Relaxed crystal structures

RbLaTc2O6 (P4/mmm), relaxed in r2SCAN:
{"group": "P4/mmm", "cell": {"a": 4.002, "c": 7.884}, "sites": [["Rb", "1a", 0, 0, 0], ["La", "1b", 0, 0, 0.5], ["Tc", "2h", 0.5, 0.5, 0.2463], ["O", "1c", 0.5, 0.5, 0], ["O", "1d", 0.5, 0.5, 0.5], ["O", "4i", 0, 0.5, 0.2765]]}

LaTcO2N (Pnma), relaxed in r2SCAN:
{"group": "Pnma", "cell": {"a": 5.609, "b": 8.021, "c": 5.574}, "sites": [["La", "4c", 0.0292, 0.25, 1.0012], ["Tc", "4b", 0, 0, 0.5], ["N", "4c", 0.494, 0.25, 0.0402], ["O", "8d", 0.3068, 0.0238, 0.6926]]}

LaTcO2N (Pmc21), relaxed in r2SCAN:
{"group": "Pmc2_1", "cell": {"a": 7.988, "b": 5.595, "c": 5.62}, "sites": [["La", "2a", 0, 0.7326, 0.03], ["La", "2b", 0.5, 0.7416, 0.9651], ["Tc", "4c", 0.2582, 0.215, -0.004], ["O", "2a", 0, 0.8313, 0.4664], ["O", "2b", 0.5, 0.6667, 0.5237], ["O", "4c", 0.2117, 0.4697, 0.2859], ["N", "4c", 0.2831, 0.0214, 0.729]]}

KLaTc2O6 (Cmcm), relaxed in r2SCAN:
{"group": "Cmcm", "cell": {"a": 7.92, "b": 7.976, "c": 7.855}, "sites": [["K", "4c", 0, 0.0047, 0.25], ["La", "4c", 0, 0.508, 0.25], ["Tc", "8d", 0.25, 0.25, 0], ["O", "8e", 0.2597, 0, 0], ["O", "8f", 0, 0.2715, 0.0325], ["O", "8g", 0.2151, 0.741, 0.25]]}
